Relaxed structures: FrCrSe2

Films of FrCrSe2 with (11-20) faces were cut to different thicknesses. Each has the bulk's composition, and bare surfaces. Indices refer to the conventional cell of the ordered crystal (R-3m). The in-plane lattice was held at the bulk's, and all atoms relaxed.

The (11-20) surface of FrCrSe2 (R-3m), 3.9 Å film, spin-polarized, relaxed in r2SCAN:
8
Lattice="8.4812 0.0313 0 -1.84 6.5434 0 0 0 14.9373" pbc="T T F"
Fr -0.92 3.272 5.848
Se 2.378 1.288 6.487
Se 4.263 5.286 6.487
Cr 4.241 0.016 7.423
Cr 3.321 3.287 7.515
Se 5.183 2.014 8.451
Se 1.458 4.56 8.451
Fr 0 0 9.089

The (11-20) surface of FrCrSe2 (R-3m), 3.9 Å film, spin-polarized, relaxed in PBEsol:
8
Lattice="8.2641 -0.0002 0 -1.8168 6.461 0 0 0 14.9373" pbc="T T F"
Fr -0.908 3.231 5.87
Se 2.28 1.275 6.517
Se 4.168 5.186 6.517
Cr 4.132 0 7.396
Cr 3.224 3.23 7.541
Se 5.076 1.955 8.42
Se 1.371 4.506 8.42
Fr 0 0 9.067

The (11-20) surface of FrCrSe2 (R-3m), 5.8 Å film, spin-polarized, relaxed in r2SCAN:
12
Lattice="8.4812 0.0313 0 -1.84 6.5434 0 0 0 16.8746" pbc="T T F"
Fr -0.92 3.272 5.725
Se 2.539 1.688 6.479
Se 4.102 4.887 6.479
Cr 4.241 0.016 6.957
Fr 0 0 8.437
Se 5.34 1.718 8.437
Cr 3.321 3.287 8.437
Se 1.301 4.857 8.437
Cr 4.241 0.016 9.918
Se 2.539 1.688 10.395
Se 4.102 4.887 10.395
Fr -0.92 3.272 11.149

The (11-20) surface of FrCrSe2 (R-3m), 5.8 Å film, spin-polarized, relaxed in PBEsol:
12
Lattice="8.2641 -0.0002 0 -1.8168 6.461 0 0 0 16.8746" pbc="T T F"
Fr -0.908 3.231 5.777
Se 2.481 1.663 6.511
Se 3.966 4.798 6.511
Cr 4.132 0 6.995
Fr 0 0 8.437
Se 5.209 1.686 8.437
Cr 3.224 3.23 8.437
Se 1.239 4.775 8.437
Cr 4.132 0 9.879
Se 2.481 1.663 10.364
Se 3.966 4.798 10.364
Fr -0.908 3.231 11.097

The (11-20) surface of FrCrSe2 (R-3m), 7.7 Å film, spin-polarized, relaxed in r2SCAN:
16
Lattice="8.4812 0.0313 0 -1.84 6.5434 0 0 0 18.8119" pbc="T T F"
Fr -0.92 3.272 5.726
Se 2.567 1.678 6.419
Se 4.074 4.897 6.419
Cr 4.241 0.016 6.99
Fr 0 0 8.212
Cr 3.321 3.287 8.323
Se 5.248 1.593 8.513
Se 1.394 4.982 8.513
Se 2.314 1.71 10.299
Se 4.328 4.865 10.299
Cr 4.241 0.016 10.489
Fr -0.92 3.272 10.6
Cr 3.321 3.287 11.822
Se 4.994 1.625 12.393
Se 1.648 4.95 12.393
Fr 0 0 13.086

The (11-20) surface of FrCrSe2 (R-3m), 7.7 Å film, spin-polarized, relaxed in PBEsol:
16
Lattice="8.2641 -0.0002 0 -1.8168 6.461 0 0 0 18.8119" pbc="T T F"
Fr -0.908 3.231 5.822
Se 2.513 1.665 6.471
Se 3.934 4.796 6.471
Cr 4.132 0 7.027
Fr 0 0 8.217
Cr 3.224 3.23 8.365
Se 5.116 1.555 8.536
Se 1.331 4.906 8.536
Se 2.239 1.676 10.276
Se 4.208 4.785 10.276
Cr 4.132 0 10.447
Fr -0.908 3.231 10.595
Cr 3.224 3.23 11.785
Se 4.842 1.566 12.341
Se 1.605 4.895 12.341
Fr 0 0 12.99
